Relaxed crystal structures

LiHf2N (P63/mmc), relaxed in r2SCAN:
{"group": "P6_3/mmc", "cell": {"a": 3.199, "c": 15.538}, "sites": [["Hf", "4f", "1/3", "2/3", 0.58], ["Li", "2c", "1/3", "2/3", 0.25], ["N", "2a", 0, 0, 0]]}

V2IrN (P63/mmc), relaxed in r2SCAN:
{"group": "P6_3/mmc", "cell": {"a": 2.833, "c": 12.904}, "sites": [["V", "4f", "1/3", "2/3", 0.5854], ["Ir", "2c", "1/3", "2/3", 0.25], ["N", "2a", 0, 0, 0]]}

V2IrN (P-6m2), relaxed in r2SCAN:
{"group": "P-6m2", "cell": {"a": 2.745, "c": 6.898}, "sites": [["V", "2h", "1/3", "2/3", 0.187], ["Ir", "1f", "2/3", "1/3", 0.5], ["N", "1a", 0, 0, 0]]}

Cr2IrN (P-6m2), relaxed in r2SCAN:
{"group": "P-6m2", "cell": {"a": 2.763, "c": 6.77}, "sites": [["Cr", "2h", "1/3", "2/3", 0.1838], ["Ir", "1f", "2/3", "1/3", 0.5], ["N", "1a", 0, 0, 0]]}

AuBe2N (P3m1), relaxed in r2SCAN:
{"group": "P3m1", "cell": {"a": 2.861, "c": 11.374}, "sites": [["Au", "1b", "1/3", "2/3", 0.107], ["Au", "1c", "2/3", "1/3", 0.8797], ["Be", "1a", 0, 0, 0.2505], ["N", "1a", 0, 0, 0.3934], ["Be", "1b", "1/3", "2/3", 0.3934], ["Be", "1a", 0, 0, 0.5416], ["N", "1b", "1/3", "2/3", 0.6065], ["Be", "1c", "2/3", "1/3", 0.6747]]}

AuBe2N (P-3m1), relaxed in r2SCAN:
{"group": "P-3m1", "cell": {"a": 2.956, "c": 11.096}, "sites": [["Au", "2d", "1/3", "2/3", 0.1158], ["Be", "2d", "2/3", "1/3", 0.2684], ["N", "2d", "2/3", "1/3", 0.4044], ["Be", "2d", "1/3", "2/3", 0.436]]}

Cr2IrN (P63/mmc), relaxed in r2SCAN:
{"group": "P6_3/mmc", "cell": {"a": 2.783, "c": 13.41}, "sites": [["Cr", "4f", "1/3", "2/3", 0.5903], ["Ir", "2c", "1/3", "2/3", 0.25], ["N", "2a", 0, 0, 0]]}

V2OsN (P63/mmc), relaxed in r2SCAN:
{"group": "P6_3/mmc", "cell": {"a": 2.824, "c": 12.94}, "sites": [["V", "4f", "1/3", "2/3", 0.5868], ["Os", "2c", "1/3", "2/3", 0.25], ["N", "2a", 0, 0, 0]]}

V2OsN (P-6m2), relaxed in r2SCAN:
{"group": "P-6m2", "cell": {"a": 2.759, "c": 6.84}, "sites": [["V", "2h", "1/3", "2/3", 0.1873], ["Os", "1f", "2/3", "1/3", 0.5], ["N", "1a", 0, 0, 0]]}

Cr2IrN (P-3m1), relaxed in r2SCAN:
{"group": "P-3m1", "cell": {"a": 2.748, "c": 6.716}, "sites": [["Cr", "2d", "1/3", "2/3", 0.1809], ["Ir", "1b", 0, 0, 0.5], ["N", "1a", 0, 0, 0]]}
